Relaxed structures from a DFT study of the aqueous cleavage of the Si-O bond of SiF3-OSi(CH3)3 (a cluster model of a silylated oxide or low-k film) by OH⁻; 3 further explicit waters

They can include metastable forms and fragments. Learned potentials proposed many of the starting structures.

The reactants' complex (3 C, 3 F, 16 H, 5 O and 2 Si atoms, charge -1, singlet), relaxed in B3LYP-D4 in a continuum of water:
29
pbc="F F F"
C 2.103 1.629 -2.115
Si 1.473 0.268 -1.02
C 2.729 -0.261 0.245
C 0.776 -1.155 -1.984
O 0.166 0.93 -0.148
Si -0.252 1.649 1.189
F -0.244 0.684 2.45
F -1.708 2.266 1.09
F 0.717 2.852 1.568
O -0.411 -2.463 1.463
O -2.611 -1.224 0.78
O -2.64 0.207 -1.406
O -3.397 0.017 2.937
H 2.442 2.491 -1.518
H 2.955 1.272 -2.717
H 1.317 1.974 -2.807
H 2.31 -1.018 0.927
H 3.07 0.598 0.847
H 3.611 -0.699 -0.252
H -0.002 -0.815 -2.686
H 0.336 -1.908 -1.312
H 1.576 -1.639 -2.568
H 0.235 -1.778 1.682
H -3.251 -1.937 0.643
H -1.253 -1.958 1.195
H -1.757 0.602 -1.44
H -2.626 -0.354 -0.556
H -3.082 -0.462 2.095
H -2.583 0.231 3.417

The products' complex (3 C, 3 F, 16 H, 5 O and 2 Si atoms, charge -1, singlet), relaxed in B3LYP-D4 in a continuum of water:
29
pbc="F F F"
C -2.793 0.643 0.684
Si -0.993 0.801 1.144
C -0.053 1.806 -0.119
C -0.791 1.557 2.84
O -0.403 -0.772 1.17
Si 1.727 -1.104 -2.546
F 1.828 0.268 -3.567
F 2.499 -1.984 -3.707
F 1.72 -2.484 -1.541
O 0.073 -1.02 -2.592
O -1.352 -2.49 -0.71
O 2.297 -0.935 1.224
O 2.679 -0.333 -1.391
H -3.277 1.634 0.676
H -2.91 0.2 -0.318
H -3.332 0.008 1.406
H -0.45 2.834 -0.162
H 1.017 1.867 0.141
H -0.136 1.362 -1.123
H -1.179 2.59 2.855
H 0.273 1.592 3.129
H -1.334 0.977 3.603
H 0.584 -0.864 1.23
H -2.3 -2.308 -0.795
H -1.044 -1.897 0.021
H 2.663 -0.213 1.756
H -0.404 -1.63 -1.985
H 2.496 -0.693 0.284
H 2.893 0.586 -1.608

An intermediate (3 C, 3 F, 16 H, 5 O and 2 Si atoms, charge -1, singlet), relaxed in B3LYP-D4 in a continuum of water:
29
pbc="F F F"
C -1.331 -2.065 0.373
Si -1.439 -0.246 -0.031
C -1.262 0.781 1.519
C -3.05 0.117 -0.901
O -0.159 0.078 -1.043
Si 0.653 1.353 -1.678
F 2.062 0.38 -1.903
F 0.594 1.544 -3.311
F -0.681 2.424 -1.54
O 2.258 -2.055 -0.721
O 2.182 -1.206 1.893
O 1.592 2.381 -0.742
O 3.022 1.434 1.48
H -0.399 -2.299 0.912
H -1.355 -2.674 -0.547
H -2.178 -2.375 1.007
H -0.3 0.574 2.016
H -1.305 1.858 1.292
H -2.07 0.55 2.233
H -3.152 1.19 -1.126
H -3.904 -0.185 -0.271
H -3.118 -0.44 -1.85
H 2.124 -1.198 -1.183
H 1.252 -1.2 2.168
H 2.171 -1.563 0.971
H 1.102 3.153 -0.423
H 2.53 1.74 0.688
H 2.707 0.515 1.633
H 1.456 -2.565 -0.913

An intermediate (3 C, 3 F, 16 H, 5 O and 2 Si atoms, charge -1, singlet), relaxed in B3LYP-D4 in a continuum of water:
29
pbc="F F F"
C 1.575 -1.439 -1.011
Si 0.121 -1.437 0.172
C -0.971 -2.92 -0.179
C 0.764 -1.542 1.929
O -0.74 -0.046 0.076
Si -1.577 0.897 -1.063
F -1.269 -0.209 -2.332
F -2.237 1.954 -2.246
F -3.102 0.232 -0.75
O -0.052 2.382 2.175
O -1.68 2.188 0.102
O 1.929 2.062 0.355
O 0.209 1.698 -1.655
H 2.152 -2.374 -0.908
H 2.257 -0.599 -0.803
H 1.241 -1.359 -2.057
H -0.415 -3.862 -0.031
H -1.843 -2.933 0.496
H -1.344 -2.904 -1.215
H 1.413 -0.681 2.161
H -0.068 -1.543 2.654
H 1.352 -2.462 2.086
H 1.296 2.203 1.108
H -2.063 2.995 -0.265
H -0.156 1.576 2.702
H 0.867 1.825 -0.91
H 2.419 2.893 0.272
H -0.716 2.295 1.429
H 0.64 1.107 -2.292

An intermediate (3 C, 3 F, 16 H, 5 O and 2 Si atoms, charge -1, singlet), relaxed in B3LYP-D4 in a continuum of water:
29
pbc="F F F"
C 1.641 -1.216 -1.039
Si 0.275 -1.353 0.219
C -0.933 -2.716 -0.162
C 1.009 -1.612 1.916
O -0.576 0.121 0.322
Si -1.654 1.132 -1.027
F -2.678 2.041 -2.04
F -1.866 2.234 0.247
F -2.989 0.23 -0.441
O 1.389 3.18 0.263
O -1.296 -0.091 -2.19
O 0.329 1.713 2.269
O -0.207 2.002 -1.48
H 1.252 -1.109 -2.062
H 2.273 -2.12 -1.002
H 2.282 -0.347 -0.818
H -1.764 -2.711 0.562
H -1.353 -2.638 -1.174
H -0.419 -3.69 -0.079
H 1.764 -0.845 2.155
H 0.235 -1.59 2.7
H 1.506 -2.596 1.957
H 0.783 2.331 1.638
H -1.99 -0.759 -2.24
H 1.169 4.124 0.259
H -0.295 0.71 1.083
H 1.044 1.274 2.754
H 0.784 2.763 -0.422
H 0.286 1.538 -2.17
